Relaxed structures: I4/mmm Ba2ZrO4(001) on I4/mmm Ca4P2O(001)

5 cells of Ba2ZrO4(001) on 4 of Ca4P2O(001), with [120] along [010]; the film is strained by −4.1% and −4.1% in the plane and +3.2% along its normal. The learned potential PET-MAD placed the film on the substrate, for up to three pairs of terminations. DFT then relaxed up to 6 Å on each side of the interface, with the rest of the substrate held and the rest of the film rigid, and the same atoms of each slab alone.

The strained slab of I4/mmm Ba2ZrO4(001) alone (30 Ba, 60 O and 15 Zr atoms), relaxed in r2SCAN+rVV10:
105
Lattice="8.9659 0 0 0 8.9659 0 0 0 32" pbc="T T F"
Ba 3.136 0.454 7.016
O 0.442 1.346 6.955
Ba 6.723 2.247 7.016
O 4.029 3.139 6.955
Ba 1.343 4.04 7.016
O 7.615 4.932 6.955
Ba 4.929 5.834 7.016
O 2.236 6.725 6.955
Ba 8.516 7.627 7.016
O 5.822 8.518 6.955
O 7.618 0.446 9.07
Zr 0.444 1.349 9.071
O 4.922 1.346 9.072
O 2.239 2.24 9.07
Zr 4.03 3.142 9.071
O 8.508 3.139 9.072
O 5.825 4.033 9.07
O 3.129 4.932 9.072
Zr 7.617 4.935 9.071
O 0.446 5.826 9.07
Zr 2.237 6.728 9.071
O 6.715 6.725 9.072
O 4.032 7.619 9.07
O 1.336 8.519 9.072
Zr 5.823 8.521 9.071
Ba 3.135 0.453 11.162
Ba 6.721 2.246 11.162
Ba 1.342 4.039 11.162
Ba 4.928 5.832 11.162
Ba 8.515 7.626 11.162
O 0.442 1.35 11.257
O 4.028 3.143 11.257
O 7.615 4.936 11.257
O 2.235 6.729 11.257
O 5.822 8.522 11.257
O 3.134 0.45 13.834
O 6.72 2.244 13.834
O 1.34 4.037 13.834
O 4.927 5.83 13.834
O 8.513 7.623 13.834
Ba 0.445 1.348 13.923
Ba 4.032 3.142 13.923
Ba 7.618 4.935 13.923
Ba 2.239 6.728 13.923
Ba 5.825 8.521 13.923
O 7.613 0.449 16
Zr 3.134 0.451 16
O 4.926 1.348 16.001
O 2.233 2.243 16
Zr 6.72 2.244 16
O 8.513 3.141 16.001
Zr 1.341 4.037 16
O 5.82 4.036 16
O 3.133 4.934 16.001
O 0.44 5.829 16
Zr 4.927 5.831 16
O 6.719 6.728 16.001
O 4.027 7.622 16
Zr 8.514 7.624 16
O 1.34 8.521 16.001
Ba 0.445 1.349 18.076
Ba 4.031 3.142 18.076
Ba 7.618 4.935 18.076
Ba 2.238 6.728 18.076
Ba 5.824 8.522 18.076
O 3.134 0.451 18.168
O 6.72 2.245 18.168
O 1.341 4.038 18.168
O 4.927 5.831 18.168
O 8.513 7.624 18.168
O 0.442 1.352 20.742
O 4.028 3.145 20.742
O 7.615 4.938 20.742
O 2.235 6.731 20.742
O 5.821 8.524 20.742
Ba 3.133 0.452 20.837
Ba 6.719 2.245 20.837
Ba 1.34 4.038 20.837
Ba 4.926 5.832 20.837
Ba 8.512 7.625 20.837
O 7.613 0.448 22.928
Zr 0.441 1.349 22.928
O 4.905 1.339 22.929
O 2.233 2.241 22.928
Zr 4.027 3.142 22.928
O 8.492 3.133 22.929
O 5.82 4.034 22.928
O 3.112 4.926 22.929
Zr 7.614 4.935 22.928
O 0.44 5.827 22.928
Zr 2.234 6.728 22.928
O 6.699 6.719 22.929
O 4.027 7.621 22.928
O 1.319 8.512 22.929
Zr 5.821 8.521 22.928
Ba 3.138 0.454 24.983
O 0.441 1.348 25.045
Ba 6.724 2.247 24.983
O 4.027 3.141 25.045
Ba 1.344 4.04 24.983
O 7.614 4.934 25.045
Ba 4.931 5.834 24.983
O 2.234 6.728 25.045
Ba 8.517 7.627 24.983
O 5.821 8.521 25.045
